Relaxed structures: Pm-3m CsBr(100) on Fd-3m Ge(100)

4 cells of CsBr(100) on 5 of Ge(100), with [010] along [01-3]; the film is strained by +4.7% and +4.7% in the plane and −1.8% along its normal. The learned potential PET-MAD placed the film on the substrate, for up to three pairs of terminations. DFT then relaxed up to 6 Å on each side of the interface, with the rest of the substrate held and the rest of the film rigid, and the same atoms of each slab alone.

The interface (20 Br, 20 Cs, 80 Ge and 10 H atoms), relaxed in r2SCAN+rVV10:
130
Lattice="4.0008 8.0016 0 -8.0016 4.0008 0 0 0 57.6" pbc="T T F"
H -2.807 2.016 6.772
H -1.188 2.007 6.777
H -6.807 6.016 6.772
H -5.189 6.008 6.777
H -2.807 6.016 6.772
H -1.188 6.008 6.777
H 1.194 6.016 6.772
H 2.812 6.008 6.777
H -2.807 10.017 6.772
H -1.188 10.009 6.777
Ge -3.996 2.009 7.717
Ge 0.005 2.009 7.717
Ge -3.996 6.01 7.717
Ge 0.005 6.01 7.717
Ge -3.996 10.011 7.717
Ge 0.003 0.008 9.094
Ge -3.997 4.009 9.094
Ge 0.003 4.009 9.094
Ge -3.997 8.01 9.094
Ge 0.003 8.01 9.094
Ge -5.998 4.005 10.503
Ge -1.997 4.005 10.503
Ge 2.004 4.005 10.503
Ge -1.997 8.006 10.503
Ge 2.004 8.006 10.503
Ge -1.999 2.005 11.924
Ge -6 6.005 11.924
Ge -1.999 6.005 11.924
Ge 2.001 6.005 11.924
Ge -2 10.006 11.924
Ge -4.001 2 13.341
Ge 0 2 13.341
Ge -4.001 6.001 13.341
Ge 0 6.001 13.341
Ge -4.001 10.002 13.341
Ge 0 0 14.755
Ge -4.001 4.001 14.755
Ge 0 4.001 14.755
Ge -4.001 8.002 14.755
Ge 0 8.002 14.755
Ge -6.001 4.001 16.17
Ge -2 4.001 16.17
Ge 2 4.001 16.17
Ge -2 8.002 16.17
Ge 2 8.002 16.17
Ge -2 2 17.584
Ge -6.001 6.001 17.584
Ge -2 6.001 17.584
Ge 2 6.001 17.584
Ge -2 10.002 17.584
Ge -4.001 2 18.999
Ge 0 2 18.999
Ge -4.001 6.001 18.999
Ge 0 6.001 18.999
Ge -4.001 10.002 18.999
Ge 0 0 20.413
Ge -4.001 4.001 20.413
Ge 0 4.001 20.413
Ge -4.001 8.002 20.413
Ge 0 8.002 20.413
Ge -6.001 4.001 21.828
Ge -2 4.001 21.828
Ge 2 4.001 21.828
Ge -2 8.002 21.828
Ge 2 8.002 21.828
Ge -2 2 23.242
Ge -6.001 6.001 23.242
Ge -2 6.001 23.242
Ge 2 6.001 23.242
Ge -2 10.002 23.242
Ge -4.003 5.94 24.623
Ge -3.996 10.056 24.622
Ge 0.005 2.1 24.663
Ge -0.002 5.991 24.708
Ge -0.006 9.899 24.664
Ge -4.018 8.002 25.931
Ge -0.028 0.093 26.008
Ge -3.993 3.9 26.013
Ge -0.045 4.036 26.216
Ge 0.019 7.943 26.201
Ge -6.005 3.997 27.423
Ge -2.103 7.783 27.496
Ge -5.898 8.143 27.49
Ge -2.14 3.958 27.587
Ge 2.096 8.011 27.569
Ge -2.929 9.916 28.338
Ge -5.153 6.04 28.542
Ge -1.695 1.986 29.058
Ge -2.647 5.908 29.084
Ge 2.688 6.04 29.051
Br -0.011 9.271 30.198
Br -6.248 6.28 30.808
Cs 0.154 5.485 31.676
Cs -3.378 7.793 32.181
Cs -1.26 1.236 32.489
Cs -5.193 3.494 32.526
Br -2.248 4.402 34.271
Br -0.321 8.34 34.324
Br -4.23 10.424 34.402
Br -6.261 6.419 34.502
Cs -1.258 1.385 36.453
Cs -5.258 3.386 36.453
Cs 0.743 5.386 36.453
Cs -3.258 7.386 36.453
Br -2.258 4.386 38.549
Br -6.259 6.386 38.549
Br -0.257 8.387 38.549
Br -4.258 10.387 38.549
Cs -1.258 1.385 40.646
Cs -5.258 3.386 40.646
Cs 0.743 5.386 40.646
Cs -3.258 7.386 40.646
Br -2.258 4.386 42.742
Br -6.259 6.386 42.742
Br -0.257 8.387 42.742
Br -4.258 10.387 42.742
Cs -1.258 1.385 44.839
Cs -5.258 3.386 44.839
Cs 0.743 5.386 44.839
Cs -3.258 7.386 44.839
Br -2.263 4.386 46.784
Br -4.264 10.387 46.784
Br -6.26 6.387 47.121
Br -0.258 8.387 47.121
Cs -1.254 1.39 49.076
Cs -5.248 3.395 49.08
Cs 0.753 5.395 49.08
Cs -3.255 7.391 49.076
Br -2.249 4.399 50.777
Br -4.25 10.4 50.777

The strained slab of Pm-3m CsBr(100) alone (20 Br and 20 Cs atoms), relaxed in r2SCAN+rVV10:
40
Lattice="4.0008 8.0016 0 -8.0016 4.0008 0 0 0 33.6" pbc="T T F"
Br -6.232 6.222 6.755
Br -0.231 8.222 6.755
Cs -1.229 1.216 8.382
Cs -5.23 3.219 8.38
Cs 0.772 5.219 8.38
Cs -3.23 7.217 8.382
Br -2.229 4.214 10.314
Br -4.229 10.215 10.314
Br -6.231 6.213 10.676
Br -0.229 8.214 10.676
Cs -1.229 1.212 12.608
Cs -5.23 3.212 12.608
Cs 0.772 5.213 12.608
Cs -3.229 7.213 12.608
Br -2.229 4.212 14.704
Br -6.23 6.213 14.704
Br -0.229 8.213 14.704
Br -4.229 10.213 14.704
Cs -1.229 1.212 16.801
Cs -5.23 3.212 16.801
Cs 0.772 5.213 16.801
Cs -3.229 7.213 16.801
Br -2.229 4.212 18.898
Br -6.23 6.213 18.898
Br -0.229 8.213 18.898
Br -4.229 10.213 18.898
Cs -1.229 1.212 20.994
Cs -5.23 3.212 20.994
Cs 0.772 5.213 20.994
Cs -3.229 7.213 20.994
Br -2.235 4.213 22.939
Br -4.235 10.214 22.939
Br -6.231 6.213 23.277
Br -0.23 8.214 23.277
Cs -1.226 1.216 25.231
Cs -5.219 3.221 25.235
Cs 0.782 5.222 25.235
Cs -3.226 7.218 25.231
Br -2.221 4.225 26.933
Br -4.221 10.226 26.933

The interface (20 Br, 20 Cs, 80 Ge and 10 H atoms), relaxed in r2SCAN+rVV10:
130
Lattice="4.0008 8.0016 0 -8.0016 4.0008 0 0 0 60.48" pbc="T T F"
H -2.807 2.016 7.644
H -1.188 2.007 7.649
H -6.807 6.016 7.644
H -5.189 6.008 7.649
H -2.807 6.016 7.644
H -1.188 6.008 7.649
H 1.194 6.016 7.644
H 2.812 6.008 7.649
H -2.807 10.017 7.644
H -1.188 10.009 7.649
Ge -3.996 2.009 8.589
Ge 0.005 2.009 8.589
Ge -3.996 6.01 8.589
Ge 0.005 6.01 8.589
Ge -3.996 10.011 8.589
Ge 0.003 0.008 9.966
Ge -3.997 4.009 9.966
Ge 0.003 4.009 9.966
Ge -3.997 8.01 9.966
Ge 0.003 8.01 9.966
Ge -5.998 4.005 11.375
Ge -1.997 4.005 11.375
Ge 2.004 4.005 11.375
Ge -1.997 8.006 11.375
Ge 2.004 8.006 11.375
Ge -1.999 2.005 12.796
Ge -6 6.005 12.796
Ge -1.999 6.005 12.796
Ge 2.001 6.005 12.796
Ge -2 10.006 12.796
Ge -4.001 2 14.213
Ge 0 2 14.213
Ge -4.001 6.001 14.213
Ge 0 6.001 14.213
Ge -4.001 10.002 14.213
Ge 0 0 15.627
Ge -4.001 4.001 15.627
Ge 0 4.001 15.627
Ge -4.001 8.002 15.627
Ge 0 8.002 15.627
Ge -6.001 4.001 17.042
Ge -2 4.001 17.042
Ge 2 4.001 17.042
Ge -2 8.002 17.042
Ge 2 8.002 17.042
Ge -2 2 18.456
Ge -6.001 6.001 18.456
Ge -2 6.001 18.456
Ge 2 6.001 18.456
Ge -2 10.002 18.456
Ge -4.001 2 19.871
Ge 0 2 19.871
Ge -4.001 6.001 19.871
Ge 0 6.001 19.871
Ge -4.001 10.002 19.871
Ge 0 0 21.285
Ge -4.001 4.001 21.285
Ge 0 4.001 21.285
Ge -4.001 8.002 21.285
Ge 0 8.002 21.285
Ge -6.001 4.001 22.7
Ge -2 4.001 22.7
Ge 2 4.001 22.7
Ge -2 8.002 22.7
Ge 2 8.002 22.7
Ge -2 2 24.114
Ge -6.001 6.001 24.114
Ge -2 6.001 24.114
Ge 2 6.001 24.114
Ge -2 10.002 24.114
Ge 0.012 2.053 25.523
Ge -3.998 5.934 25.524
Ge -0.011 6.079 25.523
Ge -4.009 9.92 25.517
Ge -4.005 2.013 25.587
Ge -3.994 11.979 26.83
Ge 0.077 4.104 26.93
Ge -4.059 7.898 26.952
Ge -4.019 3.995 27.054
Ge -0.006 8.024 27.058
Ge -6.093 4.13 28.431
Ge -1.965 4.148 28.438
Ge 2.081 7.868 28.394
Ge 2.004 4.023 28.458
Ge -2.093 7.891 28.474
Ge -0.966 2.016 29.111
Ge -3.031 10.023 29.284
Ge -1.075 6.027 29.796
Ge -6.63 6.056 29.947
Ge 2.506 5.986 30.005
Cs -4.324 7.244 32.626
Cs 1.743 9.093 32.577
Br -3.26 4.187 34.04
Br -1.279 8.197 34.084
Br 0.699 2.194 34.187
Br 2.729 6.196 34.256
Cs -6.247 3.206 36.017
Cs -0.313 5.202 36.015
Cs -2.278 1.206 36.45
Cs -4.298 7.21 36.466
Br 0.711 2.206 38.344
Br -3.29 4.207 38.344
Br 2.712 6.207 38.344
Br -1.289 8.207 38.344
Cs -2.289 1.206 40.44
Cs -6.29 3.207 40.44
Cs -0.289 5.207 40.44
Cs -4.29 7.207 40.44
Br 0.711 2.206 42.537
Br -3.29 4.207 42.537
Br 2.712 6.207 42.537
Br -1.289 8.207 42.537
Cs -2.289 1.206 44.633
Cs -6.29 3.207 44.633
Cs -0.289 5.207 44.633
Cs -4.29 7.207 44.633
Br 0.711 2.206 46.73
Br -3.29 4.207 46.73
Br 2.712 6.207 46.73
Br -1.289 8.207 46.73
Cs -6.29 3.207 48.67
Cs -0.289 5.208 48.67
Cs -2.287 1.206 49.034
Cs -4.288 7.207 49.034
Br 0.716 2.202 50.957
Br -3.286 4.212 50.957
Br 2.715 6.212 50.957
Br -1.284 8.203 50.957
Cs -6.286 3.203 52.628
Cs -0.284 5.204 52.628

The strained slab of Pm-3m CsBr(100) alone (20 Br and 20 Cs atoms), relaxed in r2SCAN+rVV10:
40
Lattice="4.0008 8.0016 0 -8.0016 4.0008 0 0 0 33.6" pbc="T T F"
Cs -2.296 1.2 6.846
Cs -4.298 7.201 6.846
Br 0.71 2.182 8.393
Br -3.271 4.21 8.392
Br 2.672 6.192 8.391
Br -1.306 8.231 8.391
Cs -6.304 3.205 10.271
Cs -0.303 5.207 10.274
Cs -2.305 1.209 10.707
Cs -4.306 7.209 10.707
Br 0.694 2.209 12.609
Br -3.307 4.209 12.609
Br 2.694 6.21 12.609
Br -1.307 8.21 12.609
Cs -2.307 1.209 14.706
Cs -6.308 3.209 14.706
Cs -0.307 5.21 14.706
Cs -4.307 7.21 14.706
Br 0.694 2.209 16.802
Br -3.307 4.209 16.802
Br 2.694 6.21 16.802
Br -1.307 8.21 16.802
Cs -2.307 1.209 18.899
Cs -6.308 3.209 18.899
Cs -0.307 5.21 18.899
Cs -4.307 7.21 18.899
Br 0.694 2.209 20.995
Br -3.307 4.209 20.995
Br 2.694 6.21 20.995
Br -1.307 8.21 20.995
Cs -6.307 3.21 22.936
Cs -0.306 5.21 22.936
Cs -2.305 1.209 23.3
Cs -4.305 7.21 23.3
Br 0.699 2.205 25.223
Br -3.304 4.215 25.222
Br 2.697 6.215 25.222
Br -1.302 8.206 25.223
Cs -6.303 3.206 26.893
Cs -0.302 5.206 26.893
